Relaxed structures from a DFT study of cyclo[C(CH2CH2)CH(O)CHCHCHCH] adsorbed on Ru(10-11)

They can include metastable forms and reference structures, such as a clean host or a free molecule. Learned potentials proposed many of the starting structures, and made any amorphous part.

A slab (C8H9ORu56), relaxed in rev-vdW-DF2 with the first 28 atoms held:
74
Lattice="9.7555 0 0 -4.8777 9.4871 0 0 0 22.5" pbc="T T F"
Ru 3.493 0 6
Ru 8.371 1.355 6
Ru 3.493 2.711 6
Ru -1.385 4.066 6
Ru 3.493 5.421 6
Ru -1.385 6.777 6
Ru 3.493 8.132 6
Ru 0.866 0 6.343
Ru 5.743 1.355 6.343
Ru 0.866 2.711 6.343
Ru 5.744 4.066 6.343
Ru 0.866 5.421 6.343
Ru 5.744 6.777 6.343
Ru 0.866 8.132 6.343
Ru 7.241 0 8.058
Ru 2.363 1.355 8.058
Ru 7.241 2.711 8.058
Ru 2.363 4.066 8.058
Ru -2.515 5.421 8.058
Ru 2.363 6.777 8.058
Ru -2.515 8.132 8.058
Ru 4.614 0 8.401
Ru -0.264 1.355 8.401
Ru 4.614 2.711 8.401
Ru -0.264 4.066 8.401
Ru 4.614 5.421 8.401
Ru -0.264 6.777 8.401
Ru 4.614 8.132 8.401
Ru 1.222 0.008 10.148
Ru 6.105 1.36 10.135
Ru 1.225 2.725 10.134
Ru 1.23 5.421 10.121
Ru 1.221 8.138 10.139
Ru 6.119 4.068 10.166
Ru 6.12 6.782 10.198
Ru 8.363 0.001 10.491
Ru 3.474 1.36 10.495
Ru 8.355 2.712 10.479
Ru 3.496 4.075 10.492
Ru -1.4 5.411 10.46
Ru 3.488 6.782 10.47
Ru -1.405 8.136 10.48
Ru 0.144 1.395 12.135
Ru 0.158 4.075 12.128
Ru 0.13 6.779 12.125
Ru 0.146 9.476 12.135
Ru 4.972 2.696 12.178
Ru 5.017 5.385 12.192
Ru 5.001 8.177 12.19
Ru 2.378 0.04 12.402
Ru 7.232 1.382 12.412
Ru 2.305 5.439 12.428
Ru 2.318 8.161 12.442
Ru 2.361 2.729 12.477
Ru 7.283 4.014 12.489
Ru -2.439 6.851 12.586
C 4.114 2.751 14.147
O -2.253 5.339 14.081
C 3.891 5.999 14.063
C 3.937 7.473 14.095
H 2.984 2.947 14.315
C 5.068 5.19 14.335
C 5.196 8.129 14.348
H 2.915 5.554 14.421
C -3.335 7.342 14.506
H 3.027 7.989 14.498
H 4.26 1.764 14.611
C 6.339 5.862 14.817
H -4.589 9.141 14.763
C 4.877 3.81 14.953
H 5.882 3.392 15.137
H -2.541 7.847 15.072
H 6.511 5.627 15.89
H 4.411 3.946 15.955

A slab (C8H9ORu56), relaxed in rev-vdW-DF2 with the first 28 atoms held:
74
Lattice="9.7555 0 0 -4.8777 9.4871 0 0 0 22.5" pbc="T T F"
Ru 3.493 0 6
Ru 8.371 1.355 6
Ru 3.493 2.711 6
Ru -1.385 4.066 6
Ru 3.493 5.421 6
Ru -1.385 6.777 6
Ru 3.493 8.132 6
Ru 0.866 0 6.343
Ru 5.743 1.355 6.343
Ru 0.866 2.711 6.343
Ru 5.744 4.066 6.343
Ru 0.866 5.421 6.343
Ru 5.744 6.777 6.343
Ru 0.866 8.132 6.343
Ru 7.241 0 8.058
Ru 2.363 1.355 8.058
Ru 7.241 2.711 8.058
Ru 2.363 4.066 8.058
Ru -2.515 5.421 8.058
Ru 2.363 6.777 8.058
Ru -2.515 8.132 8.058
Ru 4.614 0 8.401
Ru -0.264 1.355 8.401
Ru 4.614 2.711 8.401
Ru -0.264 4.066 8.401
Ru 4.614 5.421 8.401
Ru -0.264 6.777 8.401
Ru 4.614 8.132 8.401
Ru 1.196 0.001 10.098
Ru 6.097 1.362 10.148
Ru 1.23 2.705 10.136
Ru 6.104 4.07 10.148
Ru 6.103 6.794 10.137
Ru 1.21 5.422 10.151
Ru 1.219 8.148 10.169
Ru 8.344 0.002 10.487
Ru 3.462 1.347 10.506
Ru -1.397 2.74 10.502
Ru 3.468 4.06 10.464
Ru -1.37 5.435 10.51
Ru 3.444 6.781 10.472
Ru -1.408 8.131 10.521
Ru 0.166 1.327 12.128
Ru 5.023 2.729 12.124
Ru 4.979 5.434 12.11
Ru 5.055 8.146 12.128
Ru 4.998 0.032 12.196
Ru 0.098 4.051 12.219
Ru 0.137 6.811 12.222
Ru 7.25 1.372 12.413
Ru 2.372 2.699 12.412
Ru 2.409 8.188 12.445
Ru 2.368 0.004 12.526
Ru 7.199 4.022 12.486
Ru 2.426 5.414 12.451
Ru -2.569 6.785 12.475
O -2.3 5.404 14.034
H 4.881 0.222 14.088
C -1.097 9.315 14.152
C -0.177 4.267 14.341
C -0.353 6.814 14.349
C 1.095 6.842 14.331
C 1.26 4.368 14.433
C 1.915 5.645 14.509
H 1.577 7.798 14.624
H -0.597 3.333 14.73
C -1.006 5.482 14.693
H 3.358 0.653 14.758
H 1.821 3.483 14.767
H 2.868 5.734 15.037
C -1.088 8.012 14.954
H -2.136 7.723 15.146
H -1.248 5.465 15.782
H -0.642 8.203 15.956

A slab (C8H9ORu56), relaxed in rev-vdW-DF2 with the first 28 atoms held:
74
Lattice="9.7555 0 0 -4.8777 9.4871 0 0 0 22.5" pbc="T T F"
Ru 3.493 0 6
Ru 8.371 1.355 6
Ru 3.493 2.711 6
Ru -1.385 4.066 6
Ru 3.493 5.421 6
Ru -1.385 6.777 6
Ru 3.493 8.132 6
Ru 0.866 0 6.343
Ru 5.743 1.355 6.343
Ru 0.866 2.711 6.343
Ru 5.744 4.066 6.343
Ru 0.866 5.421 6.343
Ru 5.744 6.777 6.343
Ru 0.866 8.132 6.343
Ru 7.241 0 8.058
Ru 2.363 1.355 8.058
Ru 7.241 2.711 8.058
Ru 2.363 4.066 8.058
Ru -2.515 5.421 8.058
Ru 2.363 6.777 8.058
Ru -2.515 8.132 8.058
Ru 4.614 0 8.401
Ru -0.264 1.355 8.401
Ru 4.614 2.711 8.401
Ru -0.264 4.066 8.401
Ru 4.614 5.421 8.401
Ru -0.264 6.777 8.401
Ru 4.614 8.132 8.401
Ru 6.103 1.367 10.147
Ru 1.219 2.723 10.141
Ru 1.225 5.434 10.137
Ru 6.094 6.778 10.138
Ru 1.213 8.139 10.139
Ru 6.107 4.069 10.159
Ru -3.658 9.482 10.155
Ru 8.37 0.013 10.506
Ru 3.454 1.348 10.484
Ru -1.362 2.715 10.498
Ru 3.459 4.074 10.477
Ru -1.396 5.416 10.509
Ru 3.487 6.786 10.497
Ru -1.415 8.142 10.483
Ru 5.034 0.01 12.129
Ru 5.002 2.717 12.117
Ru 5.034 5.41 12.133
Ru 0.117 6.802 12.133
Ru 0.104 1.344 12.156
Ru 0.097 4.099 12.183
Ru 4.973 8.136 12.2
Ru 2.374 5.471 12.429
Ru -2.518 6.77 12.41
Ru 2.316 8.13 12.4
Ru -2.471 9.468 12.443
Ru 7.211 1.317 12.489
Ru 2.43 2.719 12.471
Ru 7.217 4.1 12.514
O 7.666 2.668 14.011
C 0.019 1.402 14.292
C -0.048 3.944 14.311
C 4.978 8.312 14.349
C 1.476 1.519 14.373
C 1.396 3.974 14.415
C 2.154 2.768 14.586
H 8.13 0.077 14.706
H 2.036 0.616 14.684
C -0.775 2.657 14.655
H -0.552 4.839 14.696
H 1.873 4.927 14.71
H 4.423 7.432 14.713
H -3.745 8.185 14.725
C 9.222 0.109 14.889
H 3.143 2.792 15.047
H -1.016 2.635 15.743
H 9.346 0.155 15.997

A slab (C8H9ORu56), relaxed in rev-vdW-DF2 with the first 28 atoms held:
74
Lattice="9.7555 0 0 -4.8777 9.4871 0 0 0 22.5" pbc="T T F"
Ru 3.493 0 6
Ru 8.371 1.355 6
Ru 3.493 2.711 6
Ru -1.385 4.066 6
Ru 3.493 5.421 6
Ru -1.385 6.777 6
Ru 3.493 8.132 6
Ru 0.866 0 6.343
Ru 5.743 1.355 6.343
Ru 0.866 2.711 6.343
Ru 5.744 4.066 6.343
Ru 0.866 5.421 6.343
Ru 5.744 6.777 6.343
Ru 0.866 8.132 6.343
Ru 7.241 0 8.058
Ru 2.363 1.355 8.058
Ru 7.241 2.711 8.058
Ru 2.363 4.066 8.058
Ru -2.515 5.421 8.058
Ru 2.363 6.777 8.058
Ru -2.515 8.132 8.058
Ru 4.614 0 8.401
Ru -0.264 1.355 8.401
Ru 4.614 2.711 8.401
Ru -0.264 4.066 8.401
Ru 4.614 5.421 8.401
Ru -0.264 6.777 8.401
Ru 4.614 8.132 8.401
Ru 6.109 4.078 10.146
Ru 6.105 6.771 10.122
Ru 1.219 0.01 10.15
Ru 6.099 1.354 10.152
Ru 1.223 2.722 10.154
Ru 1.213 5.429 10.17
Ru 1.214 8.127 10.15
Ru 8.341 0.009 10.485
Ru 3.477 1.353 10.475
Ru 8.352 2.721 10.49
Ru 3.463 4.084 10.463
Ru -1.39 5.414 10.512
Ru 3.472 6.803 10.461
Ru -1.416 8.123 10.501
Ru 5.007 0.005 12.13
Ru 0.155 1.347 12.142
Ru 4.981 2.693 12.107
Ru 5.014 5.45 12.106
Ru 5.036 8.139 12.13
Ru 0.151 6.769 12.198
Ru 0.1 4.087 12.256
Ru 2.353 0.027 12.411
Ru 2.411 2.716 12.447
Ru 2.365 8.127 12.414
Ru 7.225 1.291 12.45
Ru 2.423 5.42 12.484
Ru -2.533 6.845 12.519
Ru 7.157 4.045 12.555
O -0.968 6.698 13.952
C 7.888 2.684 14.21
C -0.444 3.064 14.196
C 2.511 4.21 14.274
H 2.543 3.056 14.361
C -0.032 4.44 14.391
H 7.67 1.604 14.462
H 0.261 2.276 14.509
C 6.894 3.635 14.645
C -2.507 5.008 14.574
H 3.465 4.494 14.748
C -1.088 5.481 14.736
H 6.497 5.734 14.909
H 5.915 3.293 14.991
C 1.304 4.713 15.062
H 1.408 5.805 15.19
H -0.92 5.807 15.788
H 1.294 4.284 16.09

A slab (C8H9ORu56), relaxed in rev-vdW-DF2 with the first 28 atoms held:
74
Lattice="9.7555 0 0 -4.8777 9.4871 0 0 0 22.5" pbc="T T F"
Ru 3.493 0 6
Ru 8.371 1.355 6
Ru 3.493 2.711 6
Ru -1.385 4.066 6
Ru 3.493 5.421 6
Ru -1.385 6.777 6
Ru 3.493 8.132 6
Ru 0.866 0 6.343
Ru 5.743 1.355 6.343
Ru 0.866 2.711 6.343
Ru 5.744 4.066 6.343
Ru 0.866 5.421 6.343
Ru 5.744 6.777 6.343
Ru 0.866 8.132 6.343
Ru 7.241 0 8.058
Ru 2.363 1.355 8.058
Ru 7.241 2.711 8.058
Ru 2.363 4.066 8.058
Ru -2.515 5.421 8.058
Ru 2.363 6.777 8.058
Ru -2.515 8.132 8.058
Ru 4.614 0 8.401
Ru -0.264 1.355 8.401
Ru 4.614 2.711 8.401
Ru -0.264 4.066 8.401
Ru 4.614 5.421 8.401
Ru -0.264 6.777 8.401
Ru 4.614 8.132 8.401
Ru 6.09 1.365 10.145
Ru 1.221 2.724 10.136
Ru 1.226 5.424 10.119
Ru 1.226 8.134 10.14
Ru 1.221 0.009 10.15
Ru 6.117 4.072 10.196
Ru 6.114 6.782 10.166
Ru 8.364 0.009 10.488
Ru 3.48 1.353 10.509
Ru 8.351 2.718 10.481
Ru 3.488 4.063 10.473
Ru -1.4 5.45 10.473
Ru 3.506 6.772 10.485
Ru -1.404 8.138 10.485
Ru 0.13 1.394 12.132
Ru 0.132 4.074 12.134
Ru 0.16 6.784 12.125
Ru 0.132 9.46 12.133
Ru 5.011 2.676 12.2
Ru 5.005 5.458 12.201
Ru 5.021 8.158 12.158
Ru 2.367 0.02 12.424
Ru 7.258 1.296 12.405
Ru 2.315 2.709 12.442
Ru 2.314 5.443 12.424
Ru 2.337 8.141 12.402
Ru -2.461 6.78 12.463
Ru 7.32 3.996 12.593
C 3.956 3.356 14.1
C 3.909 4.827 14.074
O -2.236 5.492 14.092
C -4.194 8.197 14.238
C 5.077 5.65 14.349
C 5.216 2.705 14.357
H 2.93 5.271 14.419
H 3.045 2.837 14.494
C 6.435 3.501 14.514
H -3.103 8.143 14.482
H -4.548 9.158 14.648
H 5.194 1.693 14.771
C 6.352 4.984 14.828
H 3.734 7.248 14.835
C 4.817 7.038 14.915
H 7.235 3.002 15.078
H 6.523 5.221 15.902
H 5.059 7.021 16.001
